Relaxed crystal structures

NaYCoWO6 (P21), relaxed in r2SCAN+U:
{"group": "P2_1", "cell": {"a": 5.344, "b": 5.535, "c": 7.78, "beta": 90.23}, "sites": [["Na", "2a", 0.2461, 0, 0.0012], ["Y", "2a", 0.2656, 0.105, 0.5007], ["Co", "2a", 0.2496, 0.5453, 0.7508], ["W", "2a", 0.2393, 0.5398, 0.235], ["O", "2a", 0.0542, 0.2174, 0.7796], ["O", "2a", 0.0787, 0.2407, 0.214], ["O", "2a", 0.1418, 0.5025, 0.4945], ["O", "2a", 0.3312, 0.5733, 0.0118], ["O", "2a", 0.4364, 0.8172, 0.3166], ["O", "2a", 0.4668, 0.846, 0.6861]]}

Mg2CoWO6 (C2/m), relaxed in r2SCAN+U:
{"group": "C2/m", "cell": {"a": 5.571, "b": 8.949, "c": 13.774, "beta": 85.78}, "sites": [["Co", "2a", 0, 0, 0], ["Co", "4g", 0, 0.3204, 0], ["W", "4i", 0.6565, 0, 0.1688], ["W", "2c", 0, 0, 0.5], ["Mg", "4i", 0.2461, 0, 0.3023], ["Mg", "8j", 0.2968, 0.3212, 0.3422], ["O", "4i", 0.3865, 0, 0.0912], ["O", "8j", 0.8047, 0.1522, 0.081], ["O", "4i", 0.9261, 0, 0.2456], ["O", "8j", 0.5068, 0.1476, 0.2557], ["O", "4i", 0.7195, 0, 0.4331], ["O", "8j", 0.12, 0.1494, 0.4048]]}

Na2Li2NiCo2W2O11 (C2), relaxed in r2SCAN+U:
{"group": "C2", "cell": {"a": 10.389, "b": 5.771, "c": 8.987, "beta": 90.01}, "sites": [["Ni", "2a", 0, 0.3499, 0], ["Co", "4c", 0.1646, 0.8301, 0.0118], ["O", "2a", 0, 0.0004, 0], ["O", "4c", 0.3279, -0.0026, 1.0329], ["W", "4c", 0.3355, 0.001, 0.2825], ["Li", "4c", 0.6645, -0.0004, 0.3127], ["Na", "4c", 0.001, 0.0031, 0.2611], ["O", "4c", 0.3462, -0.0209, 0.4767], ["O", "4c", 0.1923, 0.8223, 0.2512], ["O", "4c", 0.4961, 0.89, 0.2341], ["O", "4c", 0.3137, 0.3081, 0.2555]]}

Na2Co2WO6 (R3m), relaxed in r2SCAN+U:
{"group": "R3m", "cell": {"a": 6.416, "c": 24.432}, "sites": [["Co", "3a", 0, 0, 0.023], ["Co", "9b", 0.4956, 0.5044, 0.009], ["O", "3a", 0, 0, 0.649], ["O", "9b", 0.1597, 0.8403, -0.0124], ["O", "3a", 0, 0, 0.1038], ["W", "3a", 0, 0, 0.1764], ["O", "9b", 0.1524, 0.8476, 0.1997], ["W", "3a", 0, 0, 0.7842], ["O", "9b", 0.5158, 0.4842, 0.0923], ["O", "3a", 0, 0, 0.8568], ["Na", "3a", 0, 0, 0.4734], ["Na", "9b", 0.5048, 0.4952, 0.2518]]}

Rb3Li4TlCo6W4O22 (P1), relaxed in r2SCAN+U:
{"group": "P1", "cell": {"a": 5.547, "b": 5.58, "c": 24.132, "alpha": 91.2, "beta": 90.14, "gamma": 119.57}, "sites": [["Rb", "1a", 0, 0, 0], ["Rb", "1a", 0.006, 0.0185, 0.1827], ["Rb", "1a", 0.2832, 0.6148, 0.4912], ["Li", "1a", 0.3238, 0.6577, 0.8804], ["Li", "1a", 0.6133, 0.2965, 0.4142], ["Li", "1a", 0.6674, 0.3402, 0.0632], ["Li", "1a", 0.9898, 0.9884, 0.8742], ["Tl", "1a", 0.2747, 0.6373, 0.2994], ["Co", "1a", 0.293, 0.9504, 0.6741], ["Co", "1a", 0.325, 0.313, 0.7829], ["Co", "1a", 0.635, 0.6355, 0.6721], ["Co", "1a", 0.6431, 0.9831, 0.7816], ["Co", "1a", 0.9706, 0.6322, 0.7816], ["Co", "1a", 0.9814, 0.2938, 0.6752], ["W", "1a", 0.3393, 0.6812, 0.1157], ["W", "1a", 0.6287, 0.2725, 0.5648], ["W", "1a", 0.6597, 0.3274, 0.9116], ["W", "1a", 0.9582, 0.9703, 0.3682], ["O", "1a", 0.0187, 0.6523, 0.0944], ["O", "1a", 0.023, 0.9331, 0.2968], ["O", "1a", 0.2519, 0.2651, 0.3971], ["O", "1a", 0.3152, 0.6456, 0.8021], ["O", "1a", 0.3167, 0.2983, 0.6969], ["O", "1a", 0.3335, 0.0107, 0.9027], ["O", "1a", 0.3383, 0.9694, 0.5896], ["O", "1a", 0.3546, 0.7052, 0.1901], ["O", "1a", 0.359, 0.3835, 0.0952], ["O", "1a", 0.6113, 0.5705, 0.587], ["O", "1a", 0.6245, 0.2488, 0.4909], ["O", "1a", 0.6257, 0.9872, 0.0913], ["O", "1a", 0.6402, 0.9705, 0.6966], ["O", "1a", 0.6515, 0.314, 0.8165], ["O", "1a", 0.6552, 0.0073, 0.3727], ["O", "1a", 0.6636, 0.3378, 0.9867], ["O", "1a", 0.6699, 0.6528, 0.9024], ["O", "1a", 0.9096, 0.6696, 0.4014], ["O", "1a", 0.9425, 0.2973, 0.5896], ["O", "1a", 0.9633, 0.6219, 0.6966], ["O", "1a", 0.977, 0.3157, 0.9029], ["O", "1a", 0.9836, 0.9801, 0.7981]]}

Rb2Li5TlCo6W4O22 (P3), relaxed in r2SCAN+U:
{"group": "P3", "cell": {"a": 5.536, "c": 22.904}, "sites": [["Co", "3d", 0.3366, 0.0009, 0.028], ["Co", "3d", 0.3334, 0.3267, 0.1436], ["O", "1a", 0, 0, -0.0069], ["O", "1c", "2/3", "1/3", 0.0002], ["O", "1b", "1/3", "2/3", -0.0083], ["O", "3d", 0.3326, -0.0034, 0.1144], ["O", "3d", 0.323, 0.3581, 0.2295], ["W", "1b", "1/3", "2/3", 0.2571], ["O", "1b", "1/3", "2/3", 0.3334], ["Li", "1b", "1/3", "2/3", 0.4649], ["O", "3d", 0.6594, 0.6338, 0.4494], ["W", "1c", "2/3", "1/3", 0.4748], ["O", "1c", "2/3", "1/3", 0.5523], ["Tl", "1a", 0, 0, 0.5501], ["O", "1b", "1/3", "2/3", 0.5524], ["W", "1b", "1/3", "2/3", 0.63], ["O", "3d", 0.3481, 0.3712, 0.6561], ["Li", "1c", "2/3", "1/3", 0.6377], ["O", "1c", "2/3", "1/3", 0.7825], ["W", "1c", "2/3", "1/3", 0.8588], ["O", "3d", 0.6879, 0.6455, 0.8871], ["Li", "3d", 0.2535, 0.3226, 0.9346], ["Rb", "1a", 0, 0, 0.359], ["Rb", "1a", 0, 0, 0.7429]]}

Na6Li2Co5MnW6O28 (Cm), relaxed in r2SCAN+U:
{"group": "Cm", "cell": {"a": 11.173, "b": 6.456, "c": 18.161, "beta": 78.48}, "sites": [["O", "2a", 0.3402, 0, 0.9705], ["O", "2a", 0.835, 0, 0.9945], ["O", "4b", 0.0828, 0.7563, -0.0101], ["Co", "2a", 0.9913, 0, 0.0339], ["Co", "2a", 0.4905, 0, 0.0157], ["Co", "4b", 0.7409, 0.7362, 0.0199], ["O", "2a", 0.949, 0, 0.1427], ["W", "2a", 0.9149, 0, 0.2427], ["O", "2a", 0.0484, 0, 0.2815], ["O", "4b", 0.8288, 0.2198, 0.2804], ["W", "2a", 0.607, 0, 0.1667], ["O", "2a", 0.473, 0, 0.1283], ["O", "4b", 0.6934, 0.2215, 0.1304], ["O", "2a", 0.5724, 0, 0.2681], ["Na", "2a", 0.3798, 0, 0.3359], ["Na", "4b", 0.6362, 0.7444, 0.3363], ["O", "2a", 0.1866, 0, 0.4314], ["W", "2a", 0.1548, 0, 0.5297], ["O", "2a", 0.3008, 0, 0.5587], ["O", "4b", 0.0677, 0.2328, 0.5588], ["W", "2a", 0.8436, 0, 0.4611], ["O", "2a", 0.696, 0, 0.4345], ["O", "4b", 0.9302, 0.2342, 0.4347], ["O", "2a", 0.8115, 0, 0.5599], ["Mn", "2a", 0.5003, 0, 0.4917], ["Na", "2a", 0.6142, 0, 0.6509], ["Na", "4b", 0.866, 0.7488, 0.6503], ["O", "2a", 0.4183, 0, 0.7394], ["W", "2a", 0.3863, 0, 0.8411], ["O", "2a", 0.5389, 0, 0.8561], ["O", "4b", 0.3016, 0.2427, 0.8548], ["W", "2a", 0.0865, 0, 0.7413], ["O", "2a", 0.9496, 0, 0.7074], ["O", "4b", 0.1713, 0.2217, 0.7074], ["O", "2a", 0.0519, 0, 0.8442], ["Co", "2a", 0.8686, 0, 0.8893], ["Li", "4b", 0.1221, 0.7451, 0.8869]]}

Na9Tl3NiCo7W6O32 (P1), relaxed in r2SCAN+U:
{"group": "P1", "cell": {"a": 6.415, "b": 6.446, "c": 23.077, "alpha": 90.95, "beta": 94.6, "gamma": 119.6}, "sites": [["Na", "1a", 0, 0, 0], ["Na", "1a", 0.0004, 0.4935, 0.9996], ["Na", "1a", 0.1209, 0.8013, 0.8858], ["Na", "1a", 0.2393, 0.1045, 0.7707], ["Na", "1a", 0.2416, 0.6041, 0.7709], ["Na", "1a", 0.3532, 0.401, 0.6499], ["Na", "1a", 0.5058, 0.999, 0.9996], ["Na", "1a", 0.7371, 0.6042, 0.7709], ["Na", "1a", 0.8831, 0.2015, 0.1222], ["Tl", "1a", 0.1772, 0.1307, 0.4773], ["Tl", "1a", 0.5, 0.76, 0.532], ["Tl", "1a", 0.7888, 0.3454, 0.4999], ["Ni", "1a", 0.5792, 0.5903, 0.2492], ["Co", "1a", 0.0905, 0.0824, 0.2564], ["Co", "1a", 0.0942, 0.591, 0.2602], ["Co", "1a", 0.4701, 0.2969, 0.3667], ["Co", "1a", 0.4718, 0.7903, 0.3786], ["Co", "1a", 0.5892, 0.0829, 0.2601], ["Co", "1a", 0.9609, 0.7798, 0.3687], ["Co", "1a", 0.9688, 0.2879, 0.3683], ["W", "1a", 0.0143, 0.736, 0.6289], ["W", "1a", 0.2253, 0.8709, 0.1415], ["W", "1a", 0.4669, 0.4761, 0.9155], ["W", "1a", 0.5392, 0.5196, 0.0867], ["W", "1a", 0.7068, 0.0875, 0.6882], ["W", "1a", 0.776, 0.127, 0.8578], ["O", "1a", 0.0206, 0.2437, 0.7136], ["O", "1a", 0.042, 0.7463, 0.7068], ["O", "1a", 0.0863, 0.0281, 0.1692], ["O", "1a", 0.0912, 0.5835, 0.171], ["O", "1a", 0.1511, 0.0264, 0.6053], ["O", "1a", 0.1583, 0.588, 0.5974], ["O", "1a", 0.1957, 0.8481, 0.0644], ["O", "1a", 0.2248, 0.3631, 0.0623], ["O", "1a", 0.309, 0.4546, 0.3988], ["O", "1a", 0.3096, 0.9715, 0.3963], ["O", "1a", 0.3262, 0.6341, 0.9417], ["O", "1a", 0.3276, 0.1826, 0.9416], ["O", "1a", 0.4343, 0.4559, 0.8379], ["O", "1a", 0.4387, 0.2708, 0.2796], ["O", "1a", 0.4397, 0.7605, 0.2881], ["O", "1a", 0.4632, 0.9698, 0.8321], ["O", "1a", 0.5343, 0.0248, 0.171], ["O", "1a", 0.5633, 0.2442, 0.7137], ["O", "1a", 0.5646, 0.7889, 0.7115], ["O", "1a", 0.5768, 0.5363, 0.1642], ["O", "1a", 0.6781, 0.0751, 0.6111], ["O", "1a", 0.6786, 0.8155, 0.0622], ["O", "1a", 0.6799, 0.3614, 0.0607], ["O", "1a", 0.7052, 0.587, 0.5975], ["O", "1a", 0.7796, 0.6336, 0.9417], ["O", "1a", 0.8085, 0.1468, 0.9358], ["O", "1a", 0.8128, 0.4605, 0.3951], ["O", "1a", 0.8246, 0.9703, 0.3997], ["O", "1a", 0.9155, 0.4212, 0.8325], ["O", "1a", 0.9168, 0.969, 0.832], ["O", "1a", 0.9214, 0.7554, 0.2808], ["O", "1a", 0.9361, 0.2598, 0.2798]]}

Na9Tl3NiCo7W6O32 (Cm), relaxed in r2SCAN+U:
{"group": "Cm", "cell": {"a": 11.172, "b": 6.426, "c": 22.997, "beta": 87.74}, "sites": [["Ni", "2a", 0.9857, 0, 0.2476], ["Co", "2a", 0.4927, 0, 0.2581], ["Co", "4b", 0.2418, 0.2446, 0.2605], ["O", "2a", 0.8241, 0, 0.284], ["O", "4b", 0.0702, 0.24, 0.2799], ["O", "2a", 0.3264, 0, 0.2864], ["Co", "2a", 0.3132, 0, 0.3789], ["Co", "2a", 0.8125, 0, 0.371], ["Co", "4b", 0.0641, 0.2483, 0.3674], ["O", "2a", 0.6436, 0, 0.394], ["O", "2a", 0.1418, 0, 0.3973], ["O", "4b", 0.3987, 0.2554, 0.4005], ["Tl", "2a", 0.9644, 0, 0.4794], ["Tl", "2a", 0.2631, 0, 0.5326], ["Tl", "2a", 0.5624, 0, 0.4976], ["W", "2a", 0.7289, 0, 0.6285], ["O", "2a", 0.8795, 0, 0.6045], ["O", "4b", 0.1613, 0.2736, 0.5975], ["O", "2a", 0.7181, 0, 0.7064], ["W", "2a", 0.3921, 0, 0.6884], ["O", "2a", 0.4027, 0, 0.6114], ["O", "2a", 0.2373, 0, 0.7116], ["O", "4b", 0.9649, 0.2714, 0.7138], ["Na", "2a", 0.057, 0, 0.65], ["Na", "2a", 0.8832, 0, 0.7706], ["Na", "4b", 0.1332, 0.2479, 0.7708], ["W", "2a", 0.3761, 0, 0.8578], ["O", "2a", 0.3695, 0, 0.9357], ["O", "4b", 0.3027, 0.2267, 0.832], ["O", "2a", 0.529, 0, 0.8324], ["W", "2a", 0.0382, 0, 0.9153], ["O", "2a", 0.0445, 0, 0.8379], ["O", "2a", 0.8854, 0, 0.9416], ["O", "4b", 0.1113, 0.2268, 0.9416], ["Na", "2a", 0.7071, 0, 0.8856], ["Na", "2a", 0.5288, 0, 0.9998], ["Na", "4b", 0.7822, 0.2522, 0.9996], ["W", "2a", 0.0249, 0, 0.0859], ["O", "2a", 0.1776, 0, 0.0599], ["O", "4b", 0.9498, 0.2279, 0.0618], ["O", "2a", 0.0239, 0, 0.1632], ["W", "2a", 0.6827, 0, 0.1425], ["O", "2a", 0.6916, 0, 0.0654], ["O", "2a", 0.531, 0, 0.1703], ["O", "4b", 0.7549, 0.2234, 0.1716], ["Na", "2a", 0.351, 0, 0.1217]]}

KNa2Tl5Co4W4O20 (P1), relaxed in r2SCAN+U:
{"group": "P1", "cell": {"a": 6.442, "b": 6.63, "c": 16.255, "alpha": 81.91, "beta": 79.07, "gamma": 61.28}, "sites": [["K", "1a", 0, 0, 0], ["Na", "1a", 0.1238, 0.6422, 0.2085], ["Na", "1a", 0.9578, 0.3793, 0.7943], ["Tl", "1a", 0.0831, 0.4599, 0.0171], ["Tl", "1a", 0.1645, 0.2213, 0.5532], ["Tl", "1a", 0.5533, 0.5553, 0.9827], ["Tl", "1a", 0.5568, 0.4065, 0.5831], ["Tl", "1a", 0.827, 0.8129, 0.6231], ["Co", "1a", 0.3753, 0.4527, 0.3987], ["Co", "1a", 0.3809, 0.94, 0.3946], ["Co", "1a", 0.8682, 0.9477, 0.4119], ["Co", "1a", 0.8737, 0.4505, 0.3996], ["W", "1a", 0.2874, 0.7365, 0.7606], ["W", "1a", 0.4804, 0.9615, 0.1598], ["W", "1a", 0.5851, 0.0591, 0.8449], ["W", "1a", 0.7861, 0.2846, 0.2358], ["O", "1a", 0.0298, 0.1144, 0.4396], ["O", "1a", 0.0298, 0.6096, 0.4297], ["O", "1a", 0.1408, 0.0303, 0.7288], ["O", "1a", 0.1556, 0.5963, 0.7172], ["O", "1a", 0.2597, 0.7024, 0.8718], ["O", "1a", 0.279, 0.1662, 0.8907], ["O", "1a", 0.328, 0.8429, 0.1183], ["O", "1a", 0.3715, 0.2559, 0.1221], ["O", "1a", 0.4312, 0.9429, 0.2712], ["O", "1a", 0.4723, 0.4355, 0.2724], ["O", "1a", 0.5116, 0.116, 0.4387], ["O", "1a", 0.526, 0.6128, 0.4353], ["O", "1a", 0.5973, 0.6175, 0.7142], ["O", "1a", 0.6056, 0.0986, 0.7341], ["O", "1a", 0.7129, 0.2081, 0.8838], ["O", "1a", 0.7432, 0.7586, 0.8733], ["O", "1a", 0.7925, 0.8094, 0.1219], ["O", "1a", 0.8425, 0.2869, 0.1252], ["O", "1a", 0.9013, 0.9965, 0.2815], ["O", "1a", 0.9242, 0.4257, 0.2733]]}

Na6Li2Co5MnW6O28 (Cm), relaxed in HSE06:
{"group": "Cm", "cell": {"a": 11.231, "b": 6.483, "c": 18.276, "beta": 78.46}, "sites": [["O", "2a", 0.3402, 0, 0.9705], ["O", "2a", 0.8362, 0, 0.9918], ["O", "4b", 0.083, 0.7568, -0.0117], ["Co", "2a", 0.9916, 0, 0.0319], ["Co", "2a", 0.4918, 0, 0.0131], ["Co", "4b", 0.7413, 0.7376, 0.0168], ["O", "2a", 0.9499, 0, 0.1405], ["W", "2a", 0.9163, 0, 0.2394], ["O", "2a", 0.0488, 0, 0.2775], ["O", "4b", 0.8311, 0.2181, 0.2765], ["W", "2a", 0.6087, 0, 0.1628], ["O", "2a", 0.4761, 0, 0.125], ["O", "4b", 0.6942, 0.219, 0.1267], ["O", "2a", 0.5746, 0, 0.2632], ["Na", "2a", 0.3816, 0, 0.3305], ["Na", "4b", 0.6387, 0.7435, 0.3307], ["O", "2a", 0.1875, 0, 0.4293], ["W", "2a", 0.1558, 0, 0.5263], ["O", "2a", 0.2996, 0, 0.5558], ["O", "4b", 0.0695, 0.2304, 0.5557], ["W", "2a", 0.8439, 0, 0.4608], ["O", "2a", 0.6985, 0, 0.4336], ["O", "4b", 0.9297, 0.2315, 0.4338], ["O", "2a", 0.8118, 0, 0.5584], ["Mn", "2a", 0.5016, 0, 0.4887], ["Na", "2a", 0.6152, 0, 0.65], ["Na", "4b", 0.8657, 0.7496, 0.6492], ["O", "2a", 0.4179, 0, 0.7408], ["W", "2a", 0.3865, 0, 0.841], ["O", "2a", 0.5373, 0, 0.856], ["O", "4b", 0.3029, 0.2411, 0.855], ["W", "2a", 0.0868, 0, 0.7394], ["O", "2a", 0.9517, 0, 0.7053], ["O", "4b", 0.171, 0.2198, 0.7062], ["O", "2a", 0.0513, 0, 0.8412], ["Co", "2a", 0.8697, 0, 0.8875], ["Li", "4b", 0.122, 0.7463, 0.8862]]}
